Relaxed structures from a DFT study of perovskite SrTiO3 with 2 N for O and 1 O vacancy in 4 formula units; lowest arrangement found, stress-free

They can include metastable forms, forms that only their symmetry keeps from distorting, and reference structures, such as a clean host or a free molecule. Many lattices were held, and may come from another functional. Learned potentials proposed many of the starting structures, and made any amorphous part.

A crystal, started in the perovskite structure (Sr4Ti4N2O9), loosely relaxed in PBEsol with the lattice free:
{"group": "Pm", "cell": {"a": 5.586, "b": 7.714, "c": 5.586, "beta": 91.38}, "sites": [["N", "1a", 0.2579, 0, 0.251], ["N", "1b", 0.2094, 0.5, 0.2081], ["O", "1a", 0.2494, 0, 0.7526], ["O", "1a", 0.7511, 0, 0.7392], ["O", "1a", 0.7626, 0, 0.2434], ["O", "1b", 0.2888, 0.5, 0.7134], ["O", "1b", 0.7153, 0.5, 0.2856], ["O", "2c", 0.5338, 0.2581, 0.976], ["O", "2c", 0.9789, 0.2592, 0.5318], ["Sr", "2c", 0.503, 0.2371, 0.5076], ["Sr", "2c", 0.9939, 0.2266, 0.9982], ["Ti", "1a", 0.4899, 0, 0.0146], ["Ti", "1a", 0.999, 0, 0.5049], ["Ti", "1b", 0.0209, 0.5, 0.4649], ["Ti", "1b", 0.4662, 0.5, 0.02]]}

A crystal, started in the perovskite structure (Sr4Ti4N2O9), loosely relaxed in PBEsol with the lattice free:
{"group": "P4mm", "cell": {"a": 5.508, "c": 7.875}, "sites": [["N", "1a", 0, 0, 0.9987], ["N", "1b", 0.5, 0.5, 0.9957], ["O", "1b", 0.5, 0.5, 0.4951], ["O", "4d", 0.2435, 0.2435, 0.2699], ["O", "4d", 0.2436, 0.2436, 0.724], ["Sr", "2c", 0, 0.5, 0.0041], ["Sr", "2c", 0, 0.5, 0.5032], ["Ti", "1a", 0, 0, 0.2286], ["Ti", "1a", 0, 0, 0.7688], ["Ti", "1b", 0.5, 0.5, 0.2616], ["Ti", "1b", 0.5, 0.5, 0.7579]]}

A crystal, started in the perovskite structure (2 N, 9 O, 4 Sr and 4 Ti atoms), loosely relaxed in PBEsol with the lattice free:
19
Lattice="3.9323 3.8962 -0.0012 3.9316 -3.8954 -0.0033 0.0045 -0.0021 -7.819" pbc="T T T"
Sr 7.819 0 -7.793
Sr 3.869 0.063 -7.777
O 4.017 1.994 -6.162
O 5.893 0.042 -6.138
N 3.876 -1.919 -5.994
Ti 5.707 -1.921 -5.902
O 1.973 0.001 -5.851
Ti 5.858 1.931 -5.719
Sr 7.816 -0.019 -3.958
O 5.947 -1.816 -3.904
Sr 3.798 0.013 -3.934
N 5.778 1.795 -3.901
Ti 5.826 1.933 -2.126
O 3.878 -1.919 -1.89
Ti 5.822 -1.924 -1.866
O 1.953 -0.018 -1.94
O 3.941 1.985 -1.781
O 5.874 0.058 -1.665
O 1.905 1.824 -0.032

A crystal, started in the perovskite structure (2 N, 9 O, 4 Sr and 4 Ti atoms), relaxed in PBEsol with the lattice free:
19
Lattice="3.9669 3.8909 0.0113 3.9569 -3.8809 0.0122 -0.0235 0.001 -7.833" pbc="T T T"
O 2.094 1.855 -7.8
N 5.755 1.982 -7.711
O 6.021 -0.108 -5.887
Ti 2.271 -2 -5.82
O 2.535 0.029 -5.809
Ti 1.895 1.843 -5.799
N 4.08 -2.24 -5.746
O 5.557 1.935 -4.092
O 2.184 1.942 -3.889
Sr 4.04 -0.043 -3.765
Sr 3.966 3.84 -3.706
O 1.918 -0.036 -2.003
O 3.954 -1.938 -1.934
O 6.008 -0.03 -1.911
O 3.962 1.838 -1.897
Ti 2.072 1.88 -1.903
Ti 5.929 1.929 -1.706
Sr 4.057 -0.078 0.004
Sr 7.916 0.003 -0.046

A crystal, started in the perovskite structure (2 N, 9 O, 4 Sr and 4 Ti atoms), relaxed in r2SCAN+rVV10 with the lattice free:
19
Lattice="3.9699 3.9065 0.0094 3.9612 -3.8978 0.0112 -0.0206 0.0018 -7.8401" pbc="T T T"
O 2.103 1.873 -7.808
N 5.765 1.971 -7.721
O 6.073 -0.113 -5.874
N 4.088 -2.205 -5.756
Ti 2.277 -2.005 -5.827
O 2.501 0.03 -5.819
Ti 1.898 1.861 -5.809
O 5.575 1.938 -4.094
O 2.185 1.936 -3.888
Sr 4.035 -0.048 -3.768
Sr 3.972 3.856 -3.724
O 1.952 -0.04 -1.991
O 3.966 -1.966 -1.938
O 5.999 -0.034 -1.921
Ti 2.065 1.887 -1.911
O 3.967 1.868 -1.903
Ti 5.926 1.928 -1.711
Sr 3.961 3.894 -0.055
Sr 4.043 -0.082 -0.008

A crystal, started in the perovskite structure (2 N, 9 O, 4 Sr and 4 Ti atoms), relaxed in LDA with the lattice free:
19
Lattice="3.9223 3.8601 0.0115 3.9132 -3.851 0.0136 -0.0251 0.0021 -7.7433" pbc="T T T"
O 2.095 1.854 -7.699
N 5.685 1.968 -7.624
O 5.883 -0.094 -5.799
N 4.024 -2.251 -5.694
Ti 2.231 -1.984 -5.747
O 2.494 0.017 -5.735
Ti 1.868 1.828 -5.747
O 5.535 1.925 -3.989
O 2.171 1.928 -3.85
Sr 4.002 -0.041 -3.729
Sr 3.927 3.814 -3.665
O 1.894 -0.03 -1.971
O 3.925 -1.915 -1.914
O 5.958 -0.032 -1.89
O 3.922 1.812 -1.879
Ti 2.045 1.869 -1.895
Ti 5.863 1.915 -1.709
Sr 7.822 -0.001 -0.054
Sr 4.005 -0.071 0.002
